Relaxed structures: Si0.15625Ge0.78125Sn0.0625/Si0.8125Ge0.1875 on Si0.75Ge0.25(001)

Each layer is strained to the substrate's lattice, and an alloy is one quasirandom cell.

Bulk Si0.15625Ge0.78125Sn0.0625, strained in its (001) plane (25 Ge, 5 Si and 2 Sn atoms), relaxed in r2SCAN+rVV10:
32
Lattice="7.7584 0 0 0 7.7584 0 0 0 11.6121" pbc="T T T"
Ge 3.811 0.016 0.605
Ge 0.08 0.002 0.655
Ge 3.889 3.874 0.685
Ge 7.749 3.881 0.733
Ge 1.969 7.747 2.14
Ge 1.958 3.888 2.157
Ge 5.8 3.927 2.192
Sn 5.802 7.729 2.184
Ge 2.045 1.929 3.574
Ge 1.94 5.826 3.634
Ge 5.705 2.034 3.659
Si 5.823 5.74 3.723
Sn 0.015 1.917 5.127
Si 3.859 1.948 5.096
Ge 3.89 5.806 5.089
Ge 7.749 5.829 5.125
Ge 3.907 0.022 6.522
Ge 3.861 3.852 6.52
Ge 0.01 3.956 6.636
Si 7.728 7.667 6.64
Ge 1.965 3.889 8.004
Ge 5.788 3.882 8.003
Ge 1.939 7.747 7.981
Si 5.815 7.748 7.984
Ge 5.795 1.907 9.425
Ge 1.965 1.951 9.433
Ge 1.958 5.809 9.426
Ge 5.799 5.847 9.417
Ge 0.005 1.955 10.86
Si 3.876 1.952 10.855
Ge 0.008 5.806 10.853
Ge 3.873 5.811 10.855

A superlattice of the two layers (46 Ge, 46 Si and 4 Sn atoms), relaxed in r2SCAN:
96
Lattice="7.7584 0 0 0 7.7584 0 0 0 33.7796" pbc="T T T"
Ge 3.81 7.729 0.599
Ge 0.084 0.003 0.659
Ge 3.868 3.922 0.716
Ge 0.013 3.887 0.757
Ge 1.974 7.732 2.146
Ge 1.958 3.904 2.203
Ge 5.803 3.94 2.194
Sn 5.8 7.725 2.186
Ge 2.054 1.92 3.575
Ge 5.698 2.039 3.65
Si 5.831 5.744 3.734
Ge 1.936 5.836 3.666
Sn 0.012 1.912 5.116
Si 3.863 1.948 5.101
Ge 3.897 5.81 5.099
Ge 7.745 5.833 5.144
Ge 3.912 0.025 6.527
Ge 3.864 3.852 6.522
Ge 0.012 3.947 6.634
Si 7.726 7.675 6.645
Ge 1.965 3.887 8.004
Ge 5.792 3.879 8.003
Ge 1.938 7.751 7.98
Si 5.818 7.751 7.985
Ge 5.796 1.904 9.423
Ge 1.965 1.951 9.433
Ge 1.955 5.81 9.424
Ge 5.803 5.849 9.412
Si 3.879 1.947 10.847
Ge 3.876 5.815 10.847
Ge 0.003 1.952 10.858
Ge 0.006 5.807 10.855
Ge 3.814 0.017 12.214
Ge 0.081 0.003 12.269
Ge 3.899 3.871 12.275
Ge 7.74 3.877 12.34
Ge 1.967 3.881 13.73
Ge 5.791 3.92 13.802
Ge 1.973 7.75 13.752
Sn 5.802 7.73 13.799
Ge 2.049 1.946 15.169
Ge 1.949 5.803 15.207
Ge 5.697 2.032 15.279
Si 5.814 5.736 15.328
Sn 0.024 1.952 16.729
Si 3.845 1.957 16.717
Ge 0.006 5.789 16.692
Ge 3.875 5.794 16.694
Si 3.845 0.011 18.056
Si 3.869 3.86 18.099
Si 0 3.974 18.212
Si 0.029 7.649 18.166
Ge 1.964 3.899 19.541
Si 5.788 3.915 19.471
Si 1.963 7.732 19.491
Ge 5.789 7.714 19.459
Si 1.942 1.903 20.861
Ge 5.814 1.959 20.851
Si 5.78 5.794 20.871
Si 1.973 5.851 20.904
Si 0.022 1.933 22.215
Si 3.855 1.933 22.232
Si 7.747 5.821 22.184
Si 3.887 5.82 22.256
Si 0.002 3.886 23.539
Si 7.75 7.748 23.545
Si 3.885 0.002 23.585
Si 3.876 3.873 23.58
Si 5.831 0.003 24.91
Si 1.926 3.904 24.894
Si 5.832 3.876 24.911
Si 1.926 7.733 24.894
Si 5.845 5.826 26.248
Ge 1.908 1.942 26.257
Si 5.848 1.933 26.254
Si 1.912 5.817 26.252
Ge 3.91 1.937 27.648
Si 7.729 1.937 27.646
Si -0.001 5.825 27.619
Ge 3.878 5.825 27.619
Si 3.912 3.89 29.009
Si 7.725 3.886 28.959
Si 0.022 7.757 28.982
Si 3.856 7.753 29.028
Ge 1.926 3.877 30.325
Si 1.927 0.008 30.376
Si 5.833 3.91 30.354
Ge 5.83 7.732 30.368
Si 1.935 1.948 31.731
Si 1.922 5.818 31.705
Ge 5.826 1.976 31.76
Si 5.838 5.791 31.753
Si 3.859 5.796 33.023
Si 0.04 1.966 33.112
Si 3.843 1.971 33.101
Si 0.023 5.801 33.093
